Relaxed crystal structures

InGeSe (R-3m), relaxed in HSE06+D3:
{"group": "R-3m", "cell": {"a": 3.985, "c": 34.417}, "sites": [["In", "6c", 0, 0, 0.2541], ["Ge", "6c", 0, 0, 0.1786], ["Se", "6c", 0, 0, 0.3763]]}

InAsSe (Pnma), relaxed in HSE06+D3:
{"group": "Pnma", "cell": {"a": 7.288, "b": 3.866, "c": 10.501}, "sites": [["In", "4c", 0.1585, 0.25, 0.0964], ["As", "4c", 0.0115, 0.25, 0.4218], ["Se", "4c", 0.0612, 0.25, 0.843]]}

Bi4As2Se3 (P-3m1), relaxed in HSE06+D3:
{"group": "P-3m1", "cell": {"a": 4.113, "c": 16.202}, "sites": [["Bi", "2c", 0, 0, 0.3316], ["Bi", "2d", "1/3", "2/3", 0.1168], ["As", "2d", "1/3", "2/3", 0.7865], ["Se", "1a", 0, 0, 0], ["Se", "2d", "1/3", "2/3", 0.4257]]}

Bi4As2Se3 (P-3m1), relaxed in HSE06+D3:
{"group": "P-3m1", "cell": {"a": 4.086, "c": 16.688}, "sites": [["Se", "1a", 0, 0, 0], ["Bi", "2d", "1/3", "2/3", 0.1131], ["Se", "2d", "1/3", "2/3", 0.793], ["Bi", "2c", 0, 0, 0.3553], ["As", "2d", "1/3", "2/3", 0.4421]]}

Ge2SeS (Pmc21), relaxed in HSE06+D3:
{"group": "Pmc2_1", "cell": {"a": 3.709, "b": 4.486, "c": 10.745}, "sites": [["Ge", "2a", 0, 0.1047, 0], ["Ge", "2b", 0.5, 0.3614, 0.2498], ["Se", "2a", 0, 0.2575, 0.7693], ["S", "2b", 0.5, 0.2439, 0.469]]}

InGeSe3 (R-3), relaxed in HSE06+D3:
{"group": "R-3", "cell": {"a": 6.528, "c": 19.623}, "sites": [["In", "6c", 0, 0, 0.3338], ["Ge", "6c", 0, 0, 0.0601], ["Se", "18f", -0.0017, 0.3472, 0.09]]}

InGeSe3 (R-3), relaxed in r2SCAN:
{"group": "R-3", "cell": {"a": 6.632, "c": 21.092}, "sites": [["In", "6c", 0, 0, 0.3334], ["Ge", "6c", 0, 0, 0.0562], ["Se", "18f", -0.0005, 0.3451, 0.0842]]}
